Relaxed structures from a DFT study of Cl2 adsorbed on hydroxylated α-Al2O3(0001), with 15.3 bridging OH per nm²

They can include metastable forms and reference structures, such as a clean host or a free molecule. Learned potentials proposed many of the starting structures, and made any amorphous part.

A slab (Al49Cl2H21O84), relaxed in r2SCAN+rVV10 with the first 35 atoms held:
156
Lattice="12.5758 0 0 -6.2879 10.891 0 0 0 24" pbc="T T F"
Al 0.001 0 5
Al 8.085 1.556 5
Al 3.594 3.112 5
Al -0.897 4.668 5
Al 7.187 6.224 5
Al 2.696 7.78 5
Al -1.796 9.335 5
O 11.002 0.59 5.137
O 1.299 1.069 5.137
O 3.871 1.453 5.137
O 6.511 2.146 5.137
O 9.383 2.625 5.137
O -0.621 3.009 5.137
O 2.019 3.702 5.137
O 4.892 4.181 5.137
O 7.464 4.565 5.137
O -2.472 5.258 5.137
O 0.401 5.737 5.137
O 2.972 6.121 5.137
O 5.612 6.814 5.137
O -4.091 7.293 5.137
O -1.519 7.677 5.137
O 1.121 8.369 5.137
O 3.994 8.848 5.137
O 6.565 9.233 5.137
O -3.37 9.925 5.137
O -0.498 10.404 5.137
O 2.074 10.789 5.137
Al 5.391 1.038 6.002
Al 0.899 2.594 6.002
Al 8.984 4.149 6.002
Al 4.492 5.705 6.002
Al 0.001 7.261 6.002
Al -4.49 8.817 6.002
Al 3.594 10.373 6.002
Al 2.695 0.518 6.281
Al 10.78 2.075 6.282
Al 6.29 3.631 6.28
Al 1.796 5.188 6.28
Al -2.694 6.743 6.281
Al 5.391 8.299 6.282
Al 0.899 9.854 6.281
O 4.276 0.066 7.281
O 6.789 0.559 7.278
O 9.598 0.933 7.279
O -0.215 1.621 7.281
O 2.297 2.116 7.279
O 5.107 2.489 7.278
O 7.869 3.177 7.281
O 10.382 3.67 7.277
O 0.616 4.045 7.28
O 3.377 4.733 7.28
O 5.89 5.226 7.279
O 8.699 5.6 7.279
O -1.115 6.289 7.279
O 1.399 6.782 7.278
O 4.207 7.155 7.28
O 6.97 7.845 7.28
O -3.093 8.339 7.278
O -0.284 8.713 7.279
O 2.479 9.401 7.28
O 4.992 9.894 7.279
O -4.775 10.268 7.279
Al 3.595 3.111 8.142
Al 8.088 1.554 8.153
Al -0.899 4.667 8.151
Al 7.189 6.222 8.152
Al 2.695 7.78 8.152
Al -1.797 9.334 8.152
Al -6.286 10.89 8.153
Al 5.391 1.035 8.611
Al 0.896 2.594 8.613
Al 8.98 4.149 8.613
Al 4.491 5.707 8.608
Al -0.005 7.266 8.609
Al -4.494 8.817 8.613
Al 3.592 10.373 8.613
O 8.36 0.12 9.464
O 11.187 0.478 9.468
O 1.114 0.965 9.468
O 3.867 1.673 9.459
O 6.695 2.034 9.468
O 9.198 2.519 9.467
O -0.622 3.233 9.464
O 2.208 3.595 9.472
O 4.706 4.074 9.467
O 7.461 4.788 9.464
O -2.289 5.144 9.467
O 0.209 5.633 9.459
O 2.97 6.338 9.465
O 5.796 6.701 9.466
O 8.299 7.186 9.466
O -1.522 7.9 9.463
O 1.306 8.257 9.465
O 3.808 8.74 9.467
O 6.564 9.456 9.465
O -3.187 9.813 9.468
O -0.684 10.298 9.466
Al 2.694 0.512 10.393
Al 10.782 2.073 10.391
Al 6.297 3.628 10.393
Al 1.779 5.196 10.371
Al -2.693 6.74 10.389
Al 5.393 8.296 10.391
Al 0.9 9.852 10.39
Al 12.553 0.019 10.726
Al 8.065 1.575 10.725
Al 3.585 3.106 10.7
Al -0.92 4.686 10.725
Al 7.167 6.244 10.723
Al 2.675 7.801 10.726
Al -1.818 9.354 10.724
O 6.936 0.444 11.607
O 9.605 1.1 11.569
O -0.422 1.542 11.627
O 2.448 2.013 11.606
O 5.115 2.655 11.567
O 7.662 3.098 11.627
O -2.041 3.555 11.611
O 0.634 4.221 11.562
O 3.222 4.671 11.603
O 6.03 5.115 11.602
H 3.977 5.295 11.599
O 8.706 5.765 11.567
O -1.321 6.209 11.624
O 1.544 6.666 11.591
H -0.57 6.827 11.645
O 4.216 7.313 11.564
O 6.763 7.763 11.627
O -2.946 8.223 11.607
O -0.277 8.879 11.568
O 2.271 9.319 11.628
O 5.137 9.777 11.606
O -4.769 10.439 11.571
O -2.222 10.877 11.625
H 4.82 0.599 11.654
H 0.332 2.154 11.652
H 8.413 3.715 11.655
H 7.516 8.377 11.654
H 3.024 9.934 11.655
H 7.315 0.168 12.445
H -1.662 3.277 12.448
H -2.567 7.945 12.444
H 5.508 9.499 12.447
H 9.774 1.344 12.478
H 2.807 1.751 12.457
H 5.273 2.883 12.482
H 0.789 4.443 12.482
H 6.381 4.849 12.455
H 8.876 6.005 12.477
H 1.838 6.433 12.475
H 4.384 7.526 12.482
H -0.111 9.127 12.477
H -4.6 10.681 12.481
Cl 2.944 4.577 13.874
Cl 2.679 4.535 15.945

A slab (Al49Cl2H21O84), relaxed in r2SCAN+rVV10 with the first 35 atoms held:
156
Lattice="12.5758 0 0 -6.2879 10.891 0 0 0 24" pbc="T T F"
Al 0.001 0 5
Al 8.085 1.556 5
Al 3.594 3.112 5
Al -0.897 4.668 5
Al 7.187 6.224 5
Al 2.696 7.78 5
Al -1.796 9.335 5
O 11.002 0.59 5.137
O 1.299 1.069 5.137
O 3.871 1.453 5.137
O 6.511 2.146 5.137
O 9.383 2.625 5.137
O -0.621 3.009 5.137
O 2.019 3.702 5.137
O 4.892 4.181 5.137
O 7.464 4.565 5.137
O -2.472 5.258 5.137
O 0.401 5.737 5.137
O 2.972 6.121 5.137
O 5.612 6.814 5.137
O -4.091 7.293 5.137
O -1.519 7.677 5.137
O 1.121 8.369 5.137
O 3.994 8.848 5.137
O 6.565 9.233 5.137
O -3.37 9.925 5.137
O -0.498 10.404 5.137
O 2.074 10.789 5.137
Al 5.391 1.038 6.002
Al 0.899 2.594 6.002
Al 8.984 4.149 6.002
Al 4.492 5.705 6.002
Al 0.001 7.261 6.002
Al -4.49 8.817 6.002
Al 3.594 10.373 6.002
Al 2.695 0.519 6.281
Al 10.779 2.074 6.28
Al 6.289 3.632 6.281
Al 1.799 5.187 6.281
Al -2.695 6.743 6.281
Al 5.391 8.299 6.282
Al 0.899 9.854 6.28
O 4.275 0.066 7.278
O 6.788 0.558 7.276
O 9.596 0.931 7.278
O -0.218 1.622 7.281
O 2.296 2.115 7.279
O 5.105 2.488 7.277
O 7.868 3.179 7.278
O 10.382 3.669 7.279
O 0.612 4.044 7.281
O 3.379 4.733 7.28
O 5.894 5.229 7.279
O 8.702 5.602 7.278
O -1.112 6.287 7.283
O 1.399 6.78 7.281
O 4.21 7.156 7.278
O 6.972 7.848 7.282
O -3.092 8.341 7.278
O -0.283 8.71 7.278
O 2.478 9.398 7.28
O 4.992 9.893 7.279
O -4.776 10.272 7.282
Al -0.901 4.665 8.149
Al -1.795 9.336 8.144
Al 12.572 -0.001 8.154
Al 8.083 1.554 8.15
Al 3.595 3.111 8.152
Al 7.192 6.228 8.154
Al 2.699 7.777 8.152
Al 5.389 1.037 8.609
Al 0.894 2.597 8.607
Al 8.979 4.151 8.609
Al 4.499 5.707 8.611
Al -0.001 7.257 8.613
Al -4.491 8.824 8.619
Al 3.585 10.37 8.613
O 8.351 0.116 9.461
O 11.181 0.474 9.466
O 1.098 0.977 9.473
O 3.873 1.672 9.464
O 6.695 2.035 9.46
O 9.188 2.516 9.457
O -0.625 3.224 9.476
O 2.205 3.593 9.462
O 4.717 4.074 9.462
O 7.468 4.794 9.463
O -2.285 5.145 9.464
O 0.221 5.62 9.476
O 2.977 6.344 9.459
O 5.8 6.707 9.469
O 8.303 7.191 9.467
O -1.523 7.894 9.46
O 1.304 8.249 9.47
O 3.806 8.742 9.468
O 6.569 9.464 9.473
O -3.188 9.827 9.475
O -0.683 10.294 9.46
Al 2.675 0.545 10.401
Al 10.744 2.058 10.379
Al 6.307 3.638 10.393
Al 1.821 5.181 10.369
Al -2.691 6.737 10.4
Al 5.392 8.302 10.395
Al 0.899 9.845 10.395
Al 12.555 0.027 10.73
Al 8.041 1.569 10.723
Al 3.622 3.124 10.725
Al -0.919 4.677 10.714
Al 7.168 6.252 10.728
Al 2.672 7.795 10.725
Al -1.811 9.341 10.7
O 5.154 2.647 11.548
O 4.108 0.005 11.596
O 6.914 0.439 11.6
H 4.851 0.64 11.617
O 9.574 1.085 11.556
O -0.501 1.524 11.649
O 2.528 2.007 11.634
O 7.673 3.101 11.62
O 10.505 3.559 11.583
H 8.436 3.703 11.637
O 0.626 4.147 11.605
O 3.178 4.647 11.609
O 6.04 5.118 11.602
O 8.708 5.777 11.574
O -1.31 6.191 11.629
O 1.55 6.638 11.607
O 4.213 7.324 11.571
O 6.764 7.773 11.629
O -2.945 8.234 11.594
O -0.282 8.871 11.565
O 2.264 9.312 11.628
O 5.143 9.783 11.613
O -4.766 10.49 11.598
H 0.093 2.278 11.724
H 3.926 5.268 11.65
H -0.572 6.823 11.661
H 7.516 8.388 11.668
H 3.014 9.93 11.656
H 1.728 2.527 11.752
H 6.396 4.834 12.447
H 1.957 6.373 12.435
H 5.532 9.51 12.447
H 7.255 0.179 12.459
H 9.774 1.289 12.469
H 5.274 2.806 12.484
H -1.799 3.322 12.471
H 0.746 4.534 12.476
H 8.872 6.028 12.483
H 4.382 7.573 12.479
H -2.625 8.024 12.474
H -0.149 9.117 12.481
H -4.589 10.849 12.472
Cl -2.294 10.57 13.899
Cl -2.344 10.243 15.95

A slab (Al49Cl2H21O84), relaxed in r2SCAN+rVV10 with the first 35 atoms held:
156
Lattice="12.5758 0 0 -6.2879 10.891 0 0 0 24" pbc="T T F"
Al 0.001 0 5
Al 8.085 1.556 5
Al 3.594 3.112 5
Al -0.897 4.668 5
Al 7.187 6.224 5
Al 2.696 7.78 5
Al -1.796 9.335 5
O 11.002 0.59 5.137
O 1.299 1.069 5.137
O 3.871 1.453 5.137
O 6.511 2.146 5.137
O 9.383 2.625 5.137
O -0.621 3.009 5.137
O 2.019 3.702 5.137
O 4.892 4.181 5.137
O 7.464 4.565 5.137
O -2.472 5.258 5.137
O 0.401 5.737 5.137
O 2.972 6.121 5.137
O 5.612 6.814 5.137
O -4.091 7.293 5.137
O -1.519 7.677 5.137
O 1.121 8.369 5.137
O 3.994 8.848 5.137
O 6.565 9.233 5.137
O -3.37 9.925 5.137
O -0.498 10.404 5.137
O 2.074 10.789 5.137
Al 5.391 1.038 6.002
Al 0.899 2.594 6.002
Al 8.984 4.149 6.002
Al 4.492 5.705 6.002
Al 0.001 7.261 6.002
Al -4.49 8.817 6.002
Al 3.594 10.373 6.002
Al 2.696 0.52 6.281
Al 10.78 2.075 6.281
Al 6.289 3.631 6.281
Al 1.797 5.188 6.281
Al -2.694 6.742 6.28
Al 5.39 8.298 6.281
Al 0.899 9.854 6.28
O 4.274 0.066 7.283
O 6.788 0.559 7.278
O 9.598 0.933 7.278
O -0.215 1.621 7.28
O 2.298 2.116 7.28
O 5.105 2.488 7.281
O 7.868 3.177 7.28
O 10.382 3.671 7.277
O 0.616 4.045 7.28
O 3.376 4.733 7.282
O 5.89 5.227 7.278
O 8.699 5.601 7.278
O -1.114 6.289 7.28
O 1.399 6.783 7.278
O 4.208 7.157 7.279
O 6.971 7.845 7.281
O -3.092 8.339 7.277
O -0.283 8.712 7.278
O 2.479 9.401 7.28
O 4.993 9.893 7.277
O -4.775 10.269 7.28
Al -1.794 9.333 8.149
Al 6.287 10.89 8.15
Al 8.086 1.555 8.151
Al 3.595 3.112 8.153
Al -0.898 4.667 8.151
Al 7.188 6.222 8.152
Al 2.696 7.778 8.152
Al 5.389 1.038 8.612
Al 0.895 2.598 8.611
Al 8.98 4.151 8.611
Al 4.49 5.709 8.613
Al -0.001 7.26 8.611
Al -4.495 8.815 8.61
Al 3.59 10.373 8.612
O 8.359 0.121 9.462
O 11.187 0.478 9.463
O 1.117 0.972 9.47
O 3.867 1.677 9.472
O 6.693 2.035 9.467
O 9.195 2.52 9.463
O -0.626 3.232 9.459
O 2.205 3.583 9.479
O 4.707 4.077 9.465
O 7.463 4.79 9.462
O -2.288 5.145 9.466
O 0.214 5.63 9.464
O 2.97 6.346 9.463
O 5.797 6.704 9.468
O 8.3 7.188 9.465
O -1.522 7.899 9.462
O 1.305 8.257 9.466
O 3.808 8.745 9.467
O 6.568 9.46 9.466
O -3.188 9.811 9.467
O -0.685 10.298 9.464
Al 2.695 0.509 10.368
Al 10.775 2.072 10.384
Al 6.295 3.634 10.389
Al 1.798 5.189 10.389
Al -2.692 6.738 10.389
Al 5.392 8.3 10.391
Al 0.901 9.851 10.386
Al 12.556 0.023 10.722
Al 8.06 1.577 10.723
Al 3.581 3.146 10.727
Al -0.92 4.686 10.722
Al 7.166 6.248 10.724
Al 2.673 7.8 10.725
Al -1.817 9.347 10.72
O 6.93 0.445 11.604
H 4.866 0.573 11.618
O 9.6 1.096 11.563
O -0.434 1.543 11.618
O 5.122 2.665 11.569
O 7.665 3.099 11.625
O -2.048 3.556 11.605
H 8.421 3.711 11.648
O 0.626 4.2 11.553
O 3.171 4.664 11.622
O 6.041 5.116 11.607
O 8.707 5.768 11.566
O -1.32 6.207 11.625
O 1.542 6.668 11.605
O 4.215 7.326 11.568
O 6.765 7.769 11.628
O -2.946 8.224 11.606
O -0.276 8.877 11.564
O 2.27 9.322 11.627
O 5.144 9.783 11.609
O -4.763 10.46 11.576
O -2.202 10.881 11.618
O 2.517 1.991 11.692
H 0.289 2.188 11.651
H 3.919 5.285 11.651
H -0.565 6.819 11.65
H 7.519 8.382 11.658
H 3.021 9.939 11.65
H 3.106 1.566 12.33
H 7.307 0.168 12.442
H -1.674 3.281 12.446
H 6.425 4.837 12.442
H 1.912 6.383 12.444
H -2.57 7.948 12.445
H 5.53 9.506 12.443
H 9.779 1.339 12.471
H 5.283 2.923 12.476
H 0.8 4.403 12.473
H 8.88 6.008 12.475
H 4.383 7.57 12.478
H -0.102 9.113 12.475
H -4.629 10.774 12.472
Cl 1.662 2.535 14.073
Cl 1.125 2.811 16.012
